Relaxed structures from a DFT study of F on O's site in amorphous In-Ga-Zn oxide (In:Ga:Zn = 1:1:4)

They can include metastable forms and reference structures, such as a clean host or a free molecule. Learned potentials proposed many of the starting structures, and made any amorphous part.

A periodic cell (FGa12In12O83Zn48, charge +1), relaxed in r2SCAN:
156
Lattice="12.551 0 0 0 12.551 0 0 0 12.551" pbc="T T T"
O 6.964 9.248 0.066
O 0.583 8.789 0.183
O 0.666 4.521 0.334
O 10.496 6.154 0.445
In 0.206 6.64 0.458
O 8.678 11.889 0.53
In 6.975 5.957 0.628
O 10.324 2.835 0.692
Zn 1.85 10.18 0.684
O 5.596 11.932 0.679
Zn 3.768 0.03 0.792
Zn 2.088 3.284 0.844
O 0.122 11.423 0.816
O 5.534 2.387 0.932
Zn 3.935 5.748 0.86
Zn 9.263 1.234 1.03
O 2.733 1.583 1.487
O 7.958 4.344 1.473
Zn 9.913 4.557 1.516
O 10.054 9.661 1.533
Zn 1.111 0.42 1.55
Zn 9.967 7.728 1.59
Zn 12.007 9.742 1.718
O 5.376 6.436 1.903
O 8.117 7.26 1.942
O 2.737 11.299 1.941
Ga 6.942 2.945 2.042
O 3.17 4.389 1.989
Zn 6.932 8.86 2.08
O 11.974 7.613 2.221
Ga 9.137 11.103 2.172
O 7.784 1.331 2.393
Zn 6.446 12.367 2.402
In 4.184 2.509 2.714
O 10.024 12.548 2.871
O 7.486 10.684 2.95
O 4.9 0.542 3.288
O 10.18 5.018 3.437
O 0.865 0.575 3.505
O 5.896 3.423 3.502
Zn 2.391 4.993 3.573
Zn 8.483 6.208 3.595
O 5.779 8.455 3.615
Ga 5.459 6.608 3.733
O 0.006 10.494 3.698
In 2.028 11.156 3.84
Zn 11.673 12.415 3.79
In 11.599 6.585 3.932
Zn 8.826 0.872 4.21
O 2.946 3.14 4.38
O 9.791 7.465 4.391
O 0.933 5.87 4.519
Zn 4.464 9.396 4.476
O 6.925 5.952 4.633
O 3.82 6.115 4.598
O 2.623 9.246 4.634
Zn 1.867 1.621 4.794
Zn 7.159 10.541 4.94
Zn 9.799 3.81 4.961
Ga 4.746 0.145 5.051
O 8.462 2.477 5.158
Zn 6.545 2.795 5.199
O 11.696 3.255 5.348
O 2.909 12.44 5.291
Zn 2.482 7.452 5.36
O 10.327 10.121 5.434
Ga 12.137 10.056 5.432
O 5.258 10.929 5.369
O 10.966 0.374 5.568
Zn 3.92 4.315 5.643
F 12.425 8.18 5.585
O 8.155 12.1 5.563
Ga 9.337 8.609 5.708
O 5.67 1.294 6.092
In 0.427 4.612 6.147
O 7.581 9.007 6.069
Ga 11.833 1.711 6.39
Zn 7.178 5.348 6.438
Zn 9.797 11.675 6.518
O 1.112 1.459 6.643
O 5.615 4.094 6.566
O 9.07 4.611 6.702
O 0.484 10.884 6.786
O 2.295 4.172 6.851
Zn 7.225 0.521 6.976
Zn 1.931 12.184 7.028
O 2.134 7.278 7.261
O 9.803 7.935 7.313
Zn 4.712 10.649 7.282
O 5.024 8.743 7.427
O 11.983 5.84 7.504
Zn 9.945 6.075 7.526
Zn 0.277 7.677 7.613
Ga 6.795 8.218 7.577
Zn 9.279 3.001 7.853
O 11.161 2.326 7.992
O 7.162 6.472 8.021
Zn 2.062 2.585 8.08
O 6.117 11.838 8.073
Zn 2.309 5.6 8.24
Ga 4.915 3.868 8.279
O 10.197 11.086 8.348
O 3.339 11.713 8.288
O 8.345 1.299 8.37
O 3.926 2.339 8.486
Zn 3.779 7.862 8.601
Zn 12.212 10.864 8.563
O 4.154 5.543 8.713
O 11.97 8.866 8.802
Zn 4.728 0.612 8.882
In 9.797 9.049 9.028
O 7.501 9.118 9.121
O 1.133 1.596 9.497
O 1.259 4.607 9.475
O 9.979 6.27 9.54
Ga 6.701 10.799 9.452
Zn 9.399 12.542 9.475
Ga 11.871 1.899 9.639
O 8.778 3.735 9.649
Zn 8.039 5.511 9.56
O 6.058 3.933 9.74
In 11.833 5.271 9.67
Zn 7.369 2.326 9.815
O 2.449 8.75 9.796
Zn 5.287 5.782 10.304
In 3.008 10.827 10.252
O 0.67 10.963 10.273
O 5.006 7.664 10.386
O 5.196 10.691 10.445
O 10.989 0.513 10.456
O 5.757 1.268 10.48
O 8.029 11.52 10.504
O 11.426 3.417 10.639
In 0.453 8.807 10.628
O 12.476 6.793 10.934
Zn 6.792 8.224 10.899
Ga 2.04 1.518 11.106
O 9.854 8.93 11.087
Zn 1.955 4.921 11.214
Zn 9.561 3.085 11.322
O 7.75 6.533 11.289
O 3.064 0.057 11.428
Zn 9.775 6.975 11.383
Zn 3.369 7.949 11.438
O 2.946 3.125 11.505
In 5.08 3.008 11.552
Zn 12.254 12.124 11.619
O 8.136 1.892 11.787
In 6.963 0.206 11.905
O 5.286 5.051 12.111
Zn 8.781 10.189 12.052
O 3.401 9.733 12.194
O 0.586 1.406 12.303
O 2.515 6.452 12.29
Zn 5.266 10.185 12.359
Zn 12.07 3.017 12.513

A periodic cell (FGa12In12O83Zn48, charge +1), relaxed in HSE06:
156
Lattice="12.551 0 0 0 12.551 0 0 0 12.551" pbc="T T T"
O 6.946 9.242 0.057
O 0.578 8.792 0.185
O 0.663 4.532 0.343
O 10.487 6.16 0.438
In 0.197 6.646 0.454
O 8.673 11.883 0.527
In 6.969 5.95 0.63
O 10.322 2.843 0.683
Zn 1.852 10.192 0.674
O 5.601 11.943 0.66
Zn 3.766 0.033 0.787
Zn 2.089 3.286 0.845
O 0.135 11.427 0.813
O 5.526 2.394 0.927
Zn 3.933 5.737 0.869
Zn 9.256 1.239 1.017
O 7.943 4.331 1.437
Zn 1.114 0.429 1.549
O 2.741 1.587 1.49
Zn 9.895 4.56 1.513
Zn 9.965 7.727 1.581
O 10.052 9.661 1.552
Zn 11.999 9.747 1.7
O 5.383 6.42 1.904
O 8.118 7.252 1.944
O 2.745 11.295 1.946
Ga 6.934 2.942 2.031
O 3.159 4.386 1.997
Zn 6.936 8.856 2.075
O 11.972 7.591 2.214
Ga 9.134 11.109 2.166
O 7.78 1.333 2.377
Zn 6.444 12.37 2.385
In 4.184 2.516 2.71
O 7.489 10.688 2.947
O 10.021 12.544 2.872
O 4.906 0.553 3.281
O 10.162 5.013 3.433
O 0.862 0.576 3.498
O 5.894 3.418 3.487
Zn 2.384 4.987 3.587
Zn 8.477 6.228 3.612
O 5.761 8.449 3.588
Ga 5.453 6.608 3.729
O 0.013 10.499 3.711
In 2.021 11.163 3.827
Zn 11.671 12.414 3.795
In 11.587 6.555 3.903
Zn 8.817 0.87 4.202
O 2.957 3.134 4.38
O 9.813 7.434 4.437
Zn 4.476 9.432 4.441
O 0.886 5.828 4.505
O 6.912 5.961 4.638
O 3.811 6.122 4.598
O 2.638 9.266 4.621
Zn 1.871 1.616 4.788
Zn 7.176 10.545 4.945
Ga 4.749 0.147 5.036
Zn 9.802 3.809 4.972
O 8.459 2.48 5.134
Zn 6.542 2.793 5.184
O 2.915 12.429 5.272
O 11.7 3.255 5.371
Zn 2.526 7.489 5.386
Ga 12.15 10.049 5.436
O 5.27 10.939 5.362
O 10.345 10.101 5.456
O 10.995 0.364 5.579
Zn 3.915 4.316 5.649
F 12.448 8.185 5.599
O 8.17 12.1 5.57
Ga 9.353 8.597 5.73
O 5.677 1.287 6.072
O 7.593 8.997 6.059
In 0.414 4.623 6.154
Ga 11.844 1.708 6.397
Zn 7.174 5.35 6.444
Zn 9.816 11.67 6.512
O 1.119 1.445 6.638
O 5.613 4.088 6.57
O 9.072 4.612 6.711
O 2.272 4.168 6.847
O 0.49 10.869 6.793
Zn 7.224 0.52 6.973
Zn 1.941 12.162 7.008
O 2.147 7.282 7.271
O 9.776 7.937 7.349
Zn 4.723 10.654 7.278
O 5.039 8.75 7.437
O 11.993 5.84 7.518
Zn 9.959 6.074 7.54
Zn 0.285 7.68 7.617
Ga 6.807 8.223 7.575
Zn 9.289 3.002 7.873
O 11.164 2.307 7.994
O 7.162 6.479 8.024
Zn 2.078 2.56 8.059
O 6.117 11.843 8.077
Zn 2.321 5.59 8.234
Ga 4.921 3.86 8.283
O 3.337 11.702 8.29
O 8.34 1.298 8.373
O 10.198 11.087 8.356
O 3.938 2.33 8.469
Zn 3.794 7.874 8.613
Zn 12.214 10.848 8.566
O 4.159 5.525 8.711
O 11.969 8.858 8.821
Zn 4.723 0.602 8.9
In 9.798 9.072 9.034
O 7.497 9.13 9.117
Ga 6.695 10.802 9.45
O 1.137 1.621 9.505
O 1.26 4.651 9.496
Zn 9.402 12.547 9.483
Ga 11.877 1.908 9.642
Zn 8.042 5.509 9.562
O 9.987 6.232 9.552
O 8.764 3.728 9.656
O 6.047 3.92 9.75
In 11.847 5.284 9.687
Zn 7.364 2.319 9.819
O 2.445 8.758 9.803
In 3.003 10.828 10.25
Zn 5.27 5.773 10.309
O 0.674 10.953 10.277
O 4.994 7.657 10.389
O 5.185 10.691 10.427
O 11 0.521 10.454
O 5.749 1.273 10.499
O 8.013 11.526 10.503
O 11.427 3.426 10.628
In 0.464 8.807 10.634
O 12.462 6.811 10.946
Zn 6.786 8.213 10.886
Ga 2.041 1.528 11.109
O 9.818 8.927 11.077
Zn 1.956 4.928 11.234
Zn 9.559 3.091 11.321
O 7.732 6.524 11.295
O 3.047 0.055 11.42
Zn 9.764 6.973 11.372
Zn 3.363 7.958 11.444
O 2.952 3.126 11.509
In 5.076 3.012 11.557
Zn 12.272 12.131 11.613
O 8.15 1.868 11.777
In 6.963 0.211 11.899
Zn 8.745 10.189 12.043
O 5.281 5.047 12.113
O 3.397 9.747 12.184
O 0.594 1.426 12.307
O 2.515 6.464 12.306
Zn 5.263 10.2 12.341
Zn 12.065 3.033 12.501

A periodic cell (FGa12In12O83Zn48, charge -1), relaxed in r2SCAN:
156
Lattice="12.551 0 0 0 12.551 0 0 0 12.551" pbc="T T T"
O 6.96 9.246 0.043
O 0.575 8.777 0.23
O 0.68 4.505 0.356
O 10.483 6.156 0.462
In 0.174 6.622 0.531
O 8.682 11.882 0.53
In 6.971 5.964 0.579
O 10.325 2.817 0.683
Zn 1.846 10.162 0.713
O 5.592 11.91 0.682
Zn 3.763 0.016 0.793
Zn 3.958 5.753 0.839
O 5.545 2.326 0.886
Zn 2.096 3.264 0.857
O 0.114 11.413 0.855
Zn 9.283 1.212 1.004
O 7.941 4.272 1.246
O 2.74 1.562 1.499
Zn 9.877 4.549 1.503
O 10.051 9.662 1.518
Zn 1.11 0.412 1.575
Zn 9.968 7.716 1.735
Zn 12.006 9.707 1.772
O 3.259 4.34 1.944
O 5.395 6.424 1.896
O 8.088 7.245 1.901
Ga 6.961 2.925 1.967
O 2.739 11.289 1.956
Zn 6.945 8.86 2.06
Ga 9.157 11.104 2.176
O 11.943 7.588 2.287
O 7.803 1.322 2.365
Zn 6.466 12.357 2.396
In 4.221 2.489 2.71
O 7.501 10.687 2.946
O 10.036 12.549 2.885
O 4.925 0.529 3.286
O 5.958 3.42 3.44
O 10.022 4.985 3.401
O 0.876 0.589 3.528
Zn 2.52 5.032 3.508
Zn 8.465 6.224 3.591
O 5.794 8.467 3.594
Ga 5.499 6.613 3.731
O 0.009 10.51 3.735
Zn 11.683 12.426 3.824
In 2.036 11.168 3.867
In 11.568 6.508 4.022
Zn 8.841 0.886 4.218
O 9.74 7.616 4.198
O 3.012 3.124 4.368
O 1.199 6.045 4.414
Zn 4.48 9.378 4.491
O 3.923 6.117 4.618
O 6.947 5.97 4.664
O 2.644 9.283 4.67
Zn 1.872 1.664 4.821
Zn 7.162 10.555 4.936
Zn 9.808 3.813 4.979
Ga 4.75 0.154 5.054
O 8.458 2.469 5.188
Zn 6.544 2.821 5.173
O 11.691 3.211 5.324
Zn 2.426 7.435 5.288
O 2.919 12.462 5.309
O 5.263 10.938 5.367
O 10.327 10.13 5.471
Ga 12.137 10.088 5.479
O 10.975 0.358 5.601
Ga 9.321 8.607 5.644
O 8.156 12.108 5.567
Zn 3.864 4.361 5.674
F 12.478 8.255 5.689
In 0.339 4.785 5.954
O 5.682 1.308 6.078
O 7.57 9.021 6.058
Ga 11.84 1.722 6.402
O 5.604 4.082 6.549
Zn 7.178 5.338 6.464
Zn 9.788 11.677 6.546
O 1.114 1.458 6.661
O 9.07 4.618 6.738
O 2.171 4.194 6.783
O 0.476 10.923 6.838
Zn 7.228 0.544 6.975
Zn 1.927 12.219 7.054
O 2.204 7.31 7.268
O 9.75 7.901 7.253
Zn 4.704 10.663 7.276
O 5.026 8.767 7.432
Zn 10.072 6.059 7.483
O 12.064 5.862 7.609
Ga 6.791 8.225 7.561
Zn 0.354 7.706 7.651
Zn 9.279 3.006 7.873
O 11.132 2.282 8.012
O 7.102 6.477 8.038
Zn 1.985 2.669 8.086
O 6.111 11.852 8.072
Zn 2.265 5.584 8.191
Ga 4.889 3.824 8.25
O 3.332 11.704 8.302
O 8.338 1.302 8.389
O 3.866 2.318 8.446
O 10.17 11.065 8.373
Zn 3.739 7.874 8.561
Zn 12.184 10.87 8.601
O 4.12 5.484 8.679
O 11.966 8.864 8.82
Zn 4.697 0.614 8.883
In 9.798 8.982 9.002
O 7.498 9.121 9.11
Ga 6.691 10.8 9.444
O 1.113 1.589 9.503
O 1.292 4.578 9.5
Zn 8.099 5.572 9.52
O 9.998 6.342 9.535
Zn 9.385 12.53 9.499
Ga 11.85 1.887 9.659
O 8.771 3.773 9.668
O 6.028 3.885 9.714
In 11.855 5.275 9.697
Zn 7.366 2.333 9.817
O 2.411 8.75 9.811
Zn 5.29 5.766 10.228
O 4.978 7.648 10.347
In 2.987 10.811 10.26
O 0.652 10.954 10.312
O 5.182 10.664 10.434
O 10.982 0.492 10.479
O 5.733 1.252 10.476
O 8.004 11.513 10.515
O 11.417 3.418 10.65
In 0.412 8.799 10.672
Zn 6.759 8.228 10.866
O 12.496 6.773 10.989
Ga 2.025 1.505 11.105
O 9.884 8.945 11.073
Zn 1.96 4.931 11.233
Zn 9.535 3.135 11.349
O 7.751 6.564 11.255
O 3.051 0.042 11.43
Zn 9.78 6.998 11.418
Zn 3.354 7.935 11.419
In 5.061 3.008 11.533
O 2.937 3.102 11.512
O 8.159 1.85 11.732
Zn 12.24 12.112 11.658
In 6.943 0.207 11.908
O 5.28 5.059 12.06
Zn 8.792 10.175 12.052
O 3.393 9.717 12.204
O 0.582 1.393 12.317
O 2.521 6.453 12.311
Zn 5.258 10.171 12.352
Zn 12.074 3.018 12.519

A periodic cell (FGa12In12O83Zn48, charge -1), relaxed in HSE06:
156
Lattice="12.551 0 0 0 12.551 0 0 0 12.551" pbc="T T T"
O 6.934 9.238 0.029
O 0.559 8.773 0.258
O 0.676 4.518 0.381
O 10.466 6.161 0.46
O 8.678 11.871 0.526
In 6.965 5.955 0.568
In 0.137 6.62 0.556
O 10.324 2.822 0.67
Zn 1.841 10.17 0.707
O 5.594 11.918 0.661
Zn 3.761 0.019 0.783
Zn 3.968 5.742 0.846
O 5.543 2.321 0.869
Zn 2.101 3.265 0.858
O 0.122 11.417 0.857
Zn 9.277 1.212 0.984
O 7.922 4.248 1.173
O 2.751 1.564 1.5
Zn 9.848 4.549 1.494
O 10.052 9.659 1.542
Zn 1.121 0.415 1.578
Zn 9.964 7.711 1.78
Zn 11.996 9.705 1.775
Ga 6.959 2.918 1.942
O 3.272 4.324 1.942
O 5.411 6.403 1.899
O 8.077 7.233 1.883
O 2.738 11.292 1.959
Zn 6.949 8.851 2.053
Ga 9.157 11.108 2.17
O 7.805 1.322 2.343
O 11.925 7.534 2.317
Zn 6.469 12.357 2.376
In 4.23 2.487 2.705
O 7.505 10.69 2.941
O 10.034 12.544 2.89
O 4.934 0.53 3.275
O 5.97 3.408 3.415
O 9.954 4.967 3.381
O 0.878 0.59 3.524
Zn 2.566 5.038 3.509
Zn 8.447 6.232 3.592
O 5.782 8.46 3.57
Ga 5.511 6.61 3.732
O 0.018 10.518 3.757
Zn 11.684 12.431 3.83
In 2.036 11.167 3.858
In 11.52 6.47 4.069
Zn 8.837 0.887 4.214
O 9.712 7.644 4.175
O 3.046 3.107 4.37
O 1.275 6.069 4.383
Zn 4.495 9.393 4.478
O 3.964 6.114 4.636
O 6.945 5.976 4.679
O 2.661 9.299 4.656
Zn 1.877 1.666 4.815
Zn 7.177 10.563 4.939
Ga 4.753 0.154 5.037
Zn 9.828 3.815 4.984
O 8.463 2.475 5.172
Zn 6.547 2.821 5.155
O 11.707 3.196 5.335
Zn 2.424 7.439 5.277
O 2.927 12.447 5.292
O 5.275 10.946 5.362
O 10.342 10.11 5.503
Ga 12.148 10.098 5.496
O 11.009 0.339 5.618
Ga 9.326 8.597 5.65
O 8.173 12.109 5.576
Zn 3.851 4.37 5.688
F 12.517 8.291 5.733
In 0.293 4.854 5.903
O 5.694 1.299 6.05
O 7.576 9.02 6.055
Ga 11.855 1.721 6.405
Zn 7.179 5.336 6.477
Zn 9.806 11.672 6.548
O 5.606 4.069 6.552
O 1.124 1.439 6.654
O 2.112 4.201 6.756
O 9.077 4.621 6.755
O 0.475 10.923 6.863
Zn 7.226 0.543 6.972
Zn 1.936 12.202 7.037
O 2.223 7.317 7.28
O 9.725 7.895 7.269
Zn 4.713 10.673 7.272
O 5.039 8.782 7.445
Zn 10.122 6.058 7.475
Ga 6.797 8.232 7.559
O 12.098 5.867 7.661
Zn 0.372 7.711 7.673
Zn 9.291 3.007 7.889
O 11.133 2.258 8.014
Zn 1.99 2.658 8.046
O 7.093 6.486 8.043
O 6.108 11.861 8.078
Ga 4.891 3.806 8.248
Zn 2.255 5.564 8.173
O 3.326 11.693 8.308
O 8.335 1.3 8.391
O 3.865 2.305 8.419
O 10.166 11.058 8.389
Zn 3.737 7.886 8.555
Zn 12.181 10.852 8.62
O 4.11 5.451 8.666
Zn 4.684 0.604 8.903
O 11.964 8.852 8.858
In 9.8 8.986 9
O 7.493 9.132 9.105
Ga 6.681 10.801 9.44
O 1.114 1.622 9.507
O 1.299 4.623 9.539
Zn 8.119 5.58 9.51
O 10.012 6.32 9.547
Zn 9.386 12.533 9.512
Ga 11.854 1.901 9.66
O 8.755 3.769 9.673
O 6.011 3.864 9.719
In 11.875 5.297 9.725
Zn 7.361 2.328 9.816
O 2.398 8.758 9.822
Zn 5.268 5.755 10.214
O 4.959 7.637 10.336
In 2.977 10.81 10.259
O 0.652 10.939 10.331
O 5.166 10.659 10.415
O 10.997 0.5 10.475
O 5.723 1.256 10.49
O 7.982 11.519 10.515
O 11.415 3.432 10.639
In 0.42 8.796 10.699
Zn 6.745 8.215 10.846
O 12.489 6.788 11.025
Ga 2.026 1.521 11.102
O 9.84 8.944 11.058
O 7.731 6.559 11.25
Zn 9.528 3.143 11.347
Zn 1.963 4.954 11.266
O 3.033 0.044 11.416
Zn 9.761 7.002 11.418
Zn 3.35 7.942 11.421
In 5.056 3.014 11.533
O 2.942 3.106 11.519
O 8.181 1.815 11.711
Zn 12.258 12.125 11.659
In 6.938 0.214 11.9
O 5.276 5.059 12.049
Zn 8.75 10.173 12.038
O 3.382 9.73 12.195
O 0.592 1.416 12.321
O 2.532 6.47 12.337
Zn 5.249 10.185 12.332
Zn 12.07 3.036 12.507
